Relaxed surfaces of BiTa3O9 (P21/m)

Miller indices refer to the conventional cell with roughly a = 5.4 Å, b = 7.6 Å, c = 8.4 Å, beta = 92.6°. A slab's termination, or an adsorbate's site, needn't be the most stable one. Unless it was free, the lattice is the bulk crystal's, which may come from another functional.

A (021) slab (6 Bi, 54 O and 18 Ta atoms), relaxed in r2SCAN:
78
Lattice="5.3931 0 0 0.7349 18.1279 0 0 0 25.4802" pbc="T T F"
O 2.748 6.474 5.789
O 3.317 15.123 5.807
O 0.906 11.205 6.439
Bi 0.502 9.243 6.71
O 0.919 4.352 6.806
Ta 2.462 5.365 7.107
O 4.089 12.663 7.232
Ta 3.021 14.19 7.237
O 3.808 4.055 7.357
O 4.161 18.061 7.449
O 2.426 9.062 7.493
O 1.169 13.815 7.496
O 1.372 1.92 7.899
Ta 5.358 3.26 8.138
Ta 5.753 12.158 8.088
Bi 5.479 16.62 8.216
O 4.842 10.26 8.386
O 3.624 15.331 8.643
O 2.214 6.361 8.697
Ta 2.6 0.881 8.865
O 2.032 11.402 8.925
O 4.259 1.935 9.004
Ta 3.017 9.837 9.105
O 1.965 17.591 9.327
O 0.455 4.192 9.627
O 4.11 8.089 9.77
O 5.276 12.8 9.85
O 4.474 17.403 9.987
O 1.686 8.787 10.117
O 1.352 15.08 10.334
Ta 2.641 6.963 10.476
Ta 2.96 16.087 10.521
O 2.183 1.642 10.7
O 3.721 5.466 10.862
O 3.765 10.458 10.971
O 0.881 6.473 11.23
O 4.124 14.895 11.329
Bi 0.103 0.703 11.425
Ta 5.392 4.711 11.49
Ta 5.757 13.776 11.491
Bi 5.286 8.721 11.559
O 4.507 2.95 11.75
O 1.997 12.656 11.655
O 2.356 17.093 12.013
O 1.669 3.957 12.115
O 3.207 7.778 12.281
Ta 2.748 2.459 12.503
Ta 3.162 11.466 12.464
O 4.769 12.472 12.648
O 3.701 0.638 12.868
O 1.647 10.147 12.996
O 0.844 14.753 13.132
O 1.276 1.335 13.211
O 4.934 5.228 13.353
O 4.156 9.959 13.656
Ta 3.103 17.718 13.881
O 1.126 7.489 13.97
Ta 2.787 8.54 14.114
O 4.089 16.153 14.058
O 3.171 3.065 14.282
O 2.499 12.217 14.343
O 1.278 17.293 14.601
Ta 5.425 6.163 14.84
Bi 0.642 10.929 14.767
Ta 5.761 15.395 14.894
O 4.016 7.501 15.08
O 2.959 0.362 15.493
O 1.957 9.484 15.533
O 4.951 13.738 15.486
O 1.585 5.375 15.621
Ta 3.101 13.361 15.747
O 2.032 14.887 15.749
Ta 2.929 4.062 15.873
O 4.475 5.068 16.173
Bi 4.882 0.18 16.278
O 5.213 16.345 16.544
O 2.644 2.954 17.191
O 2.806 12.432 17.18

A (021) slab with H added as an adsorbate (6 Bi, 1 H, 54 O and 18 Ta atoms, net moment 1 μB), relaxed in r2SCAN with the first 23 atoms held:
79
Lattice="5.3931 0 0 0.7349 18.1279 0 0 0 25.4802" pbc="T T F"
O 2.748 6.474 5.789
O 3.317 15.123 5.807
O 0.906 11.205 6.439
Bi 0.502 9.243 6.71
O 0.919 4.352 6.806
Ta 2.462 5.365 7.107
O 4.089 12.663 7.232
Ta 3.021 14.19 7.237
O 3.808 4.055 7.357
O 4.161 18.061 7.449
O 2.426 9.062 7.493
O 1.169 13.815 7.496
O 1.372 1.92 7.899
Ta 5.358 3.26 8.138
Ta 5.753 12.158 8.088
Bi 5.479 16.62 8.216
O 4.842 10.26 8.386
O 3.624 15.331 8.643
O 2.214 6.361 8.697
Ta 2.6 0.881 8.865
O 2.032 11.402 8.925
O 4.259 1.935 9.004
Ta 3.017 9.837 9.105
O 1.974 17.593 9.316
O 0.439 4.201 9.632
O 4.109 8.069 9.781
O 5.297 12.782 9.844
O 4.491 17.402 9.989
O 1.678 8.781 10.115
O 1.354 15.089 10.352
Ta 2.627 6.944 10.484
Ta 2.978 16.075 10.516
O 2.183 1.659 10.697
O 3.719 5.485 10.9
O 3.791 10.422 10.953
O 0.875 6.473 11.248
O 4.124 14.873 11.336
Bi 0.088 0.642 11.447
Ta 5.4 4.683 11.506
Bi 5.292 8.686 11.513
Ta 5.789 13.817 11.545
O 2.065 12.679 11.624
O 4.499 2.962 11.757
O 2.394 17.129 11.963
O 1.667 3.962 12.126
O 3.148 7.809 12.314
Ta 3.19 11.467 12.406
Ta 2.741 2.423 12.479
O 4.858 12.352 12.639
O 3.697 0.655 12.883
O 1.681 10.163 12.964
O 1.265 1.336 13.2
O 0.763 14.637 13.188
O 4.932 5.24 13.378
O 4.187 9.953 13.67
Ta 3.043 17.745 13.923
Ta 2.794 8.535 14.145
O 4.032 16.157 14.09
O 1.234 7.358 14.197
O 3.142 3.078 14.286
O 2.592 12.296 14.299
O 1.299 17.094 14.357
Bi 0.554 10.995 14.588
Ta 5.387 6.089 14.912
Ta 5.684 15.635 14.984
O 4.058 7.531 15.106
O 1.957 9.607 15.491
O 2.668 0.36 15.568
O 4.797 13.808 15.568
O 1.39 5.077 15.78
Ta 3.042 13.344 15.756
Ta 2.868 3.904 15.927
O 1.928 14.773 15.86
O 4.26 5.095 16.2
O 5.192 16.502 16.555
O 2.858 2.684 17.233
H 2.649 11.207 17.174
O 2.774 12.164 17.215
Bi 3.873 0.365 17.26

A (021) slab with H added as an adsorbate (6 Bi, 1 H, 54 O and 18 Ta atoms, net moment 1 μB), relaxed in r2SCAN with the first 23 atoms held:
79
Lattice="5.3931 0 0 0.7349 18.1279 0 0 0 25.4802" pbc="T T F"
O 2.748 6.474 5.789
O 3.317 15.123 5.807
O 0.906 11.205 6.439
Bi 0.502 9.243 6.71
O 0.919 4.352 6.806
Ta 2.462 5.365 7.107
O 4.089 12.663 7.232
Ta 3.021 14.19 7.237
O 3.808 4.055 7.357
O 4.161 18.061 7.449
O 2.426 9.062 7.493
O 1.169 13.815 7.496
O 1.372 1.92 7.899
Ta 5.358 3.26 8.138
Ta 5.753 12.158 8.088
Bi 5.479 16.62 8.216
O 4.842 10.26 8.386
O 3.624 15.331 8.643
O 2.214 6.361 8.697
Ta 2.6 0.881 8.865
O 2.032 11.402 8.925
O 4.259 1.935 9.004
Ta 3.017 9.837 9.105
O 1.977 17.586 9.322
O 0.447 4.2 9.628
O 4.106 8.092 9.772
O 5.259 12.784 9.849
O 4.486 17.404 9.988
O 1.679 8.79 10.111
O 1.359 15.07 10.349
Ta 2.626 6.964 10.481
Ta 2.964 16.096 10.53
O 2.188 1.66 10.7
O 3.719 5.484 10.877
O 3.762 10.447 10.98
O 0.879 6.482 11.244
O 4.138 14.899 11.335
Bi 0.064 0.669 11.486
Ta 5.394 4.712 11.493
Bi 5.265 8.745 11.537
Ta 5.751 13.759 11.472
O 1.993 12.635 11.644
O 4.505 2.962 11.755
O 2.397 17.126 11.991
O 1.667 3.974 12.122
O 3.195 7.8 12.291
Ta 2.738 2.447 12.463
Ta 3.156 11.467 12.485
O 4.771 12.451 12.636
O 3.689 0.672 12.906
O 1.664 10.114 13.024
O 1.267 1.358 13.207
O 0.826 14.683 13.152
O 4.929 5.235 13.365
O 4.186 9.967 13.671
Ta 3.028 17.771 13.96
O 1.304 7.291 14.14
Ta 2.836 8.532 14.138
O 4.047 16.205 14.125
O 3.144 3.098 14.287
O 2.497 12.235 14.332
O 1.271 17.161 14.388
Bi 0.659 10.945 14.779
Ta 5.764 15.525 14.791
Ta 5.429 6.096 14.883
O 4.129 7.534 15.08
O 1.961 9.471 15.531
O 4.866 13.863 15.516
O 2.668 0.398 15.606
Ta 3.052 13.436 15.743
O 1.414 5.071 15.79
O 1.916 14.92 15.844
Ta 2.895 3.924 15.92
O 4.291 5.094 16.182
O 5.165 16.489 16.628
O 2.842 12.481 17.182
Bi 3.891 0.576 17.254
O 2.893 2.692 17.252
H 5.436 15.953 17.381

A (021) slab with H added as an adsorbate (6 Bi, 1 H, 54 O and 18 Ta atoms, net moment 1 μB), relaxed in r2SCAN with the first 23 atoms held:
79
Lattice="5.3931 0 0 0.7349 18.1279 0 0 0 25.4802" pbc="T T F"
O 2.748 6.474 5.789
O 3.317 15.123 5.807
O 0.906 11.205 6.439
Bi 0.502 9.243 6.71
O 0.919 4.352 6.806
Ta 2.462 5.365 7.107
O 4.089 12.663 7.232
Ta 3.021 14.19 7.237
O 3.808 4.055 7.357
O 4.161 18.061 7.449
O 2.426 9.062 7.493
O 1.169 13.815 7.496
O 1.372 1.92 7.899
Ta 5.358 3.26 8.138
Ta 5.753 12.158 8.088
Bi 5.479 16.62 8.216
O 4.842 10.26 8.386
O 3.624 15.331 8.643
O 2.214 6.361 8.697
Ta 2.6 0.881 8.865
O 2.032 11.402 8.925
O 4.259 1.935 9.004
Ta 3.017 9.837 9.105
O 1.959 17.599 9.326
O 0.446 4.195 9.633
O 4.106 8.079 9.783
O 5.264 12.829 9.818
O 4.472 17.412 9.98
O 1.687 8.774 10.126
O 1.346 15.082 10.336
Ta 2.631 6.946 10.463
Ta 2.941 16.08 10.507
O 2.196 1.636 10.707
O 3.732 5.482 10.897
O 3.74 10.418 10.974
O 0.914 6.456 11.266
O 4.12 14.924 11.334
Bi 0.102 0.677 11.429
Ta 5.407 4.701 11.508
Bi 5.264 8.805 11.534
Ta 5.714 13.756 11.505
O 1.921 12.587 11.625
O 4.505 2.959 11.774
O 2.342 17.091 12.012
O 1.672 3.928 12.13
O 3.214 7.761 12.331
Ta 2.749 2.423 12.514
Ta 3.086 11.463 12.503
O 4.695 12.469 12.51
O 3.704 0.602 12.864
O 1.277 1.313 13.23
O 1.655 10.068 13.186
O 0.822 14.699 13.183
O 5.004 5.259 13.387
O 4.2 9.934 13.572
Ta 3.102 17.668 13.883
Ta 2.84 8.509 14.075
O 4.068 16.104 14.102
O 3.209 3.036 14.293
O 1.163 7.592 14.277
O 2.695 12.273 14.261
O 1.295 17.221 14.611
Ta 5.441 6.126 14.923
Ta 5.745 15.335 14.945
Bi 5.806 10.605 15.029
O 4.018 7.444 15.083
O 2.96 0.344 15.479
O 4.86 13.757 15.605
O 1.608 5.289 15.654
O 2.398 9.627 15.723
Ta 3.069 13.224 15.794
Ta 2.965 4 15.898
O 1.939 14.714 15.88
Bi 4.896 0.181 16.244
O 4.495 5.039 16.233
H 2.774 10.308 16.331
O 5.236 16.36 16.571
O 2.885 11.971 17.035
O 2.685 2.88 17.207

A (021) slab with H added as an adsorbate (6 Bi, 1 H, 54 O and 18 Ta atoms, net moment 1 μB), relaxed in r2SCAN with the first 23 atoms held:
79
Lattice="5.3931 0 0 0.7349 18.1279 0 0 0 25.4802" pbc="T T F"
O 2.748 6.474 5.789
O 3.317 15.123 5.807
O 0.906 11.205 6.439
Bi 0.502 9.243 6.71
O 0.919 4.352 6.806
Ta 2.462 5.365 7.107
O 4.089 12.663 7.232
Ta 3.021 14.19 7.237
O 3.808 4.055 7.357
O 4.161 18.061 7.449
O 2.426 9.062 7.493
O 1.169 13.815 7.496
O 1.372 1.92 7.899
Ta 5.358 3.26 8.138
Ta 5.753 12.158 8.088
Bi 5.479 16.62 8.216
O 4.842 10.26 8.386
O 3.624 15.331 8.643
O 2.214 6.361 8.697
Ta 2.6 0.881 8.865
O 2.032 11.402 8.925
O 4.259 1.935 9.004
Ta 3.017 9.837 9.105
O 1.98 17.585 9.324
O 0.447 4.2 9.629
O 4.104 8.09 9.771
O 5.256 12.781 9.845
O 4.49 17.404 9.989
O 1.676 8.789 10.109
O 1.363 15.062 10.348
Ta 2.625 6.959 10.482
Ta 2.964 16.094 10.532
O 2.196 1.656 10.705
O 3.719 5.481 10.877
O 3.765 10.442 10.978
O 0.883 6.478 11.248
O 4.14 14.899 11.334
Bi 0.063 0.655 11.499
Ta 5.393 4.707 11.496
Bi 5.265 8.753 11.523
Ta 5.75 13.752 11.471
O 1.97 12.601 11.651
O 4.506 2.962 11.761
O 2.399 17.122 11.996
O 1.664 3.965 12.128
O 3.19 7.799 12.288
Ta 2.738 2.44 12.464
Ta 3.155 11.452 12.496
O 4.747 12.463 12.629
O 3.694 0.668 12.915
O 1.676 10.069 13.045
O 0.84 14.679 13.142
O 1.274 1.351 13.22
O 4.932 5.253 13.362
O 4.2 9.979 13.666
Ta 3.034 17.762 13.973
Ta 2.879 8.501 14.146
O 4.055 16.195 14.125
O 3.163 3.097 14.289
O 1.481 7.12 14.273
O 2.483 12.217 14.335
O 1.279 17.148 14.399
Bi 0.67 10.894 14.803
Ta 5.768 15.504 14.787
Ta 5.444 6.054 14.909
O 4.285 7.611 15.039
O 1.982 9.419 15.536
O 4.87 13.83 15.476
O 2.689 0.376 15.62
Ta 3.056 13.418 15.735
O 1.915 14.9 15.847
Ta 2.869 3.894 15.928
O 1.256 4.85 15.855
O 4.138 5.208 16.156
O 5.157 16.431 16.633
Bi 3.948 0.543 17.246
O 2.858 12.454 17.17
O 3.016 2.663 17.254
H 5.576 15.96 17.362
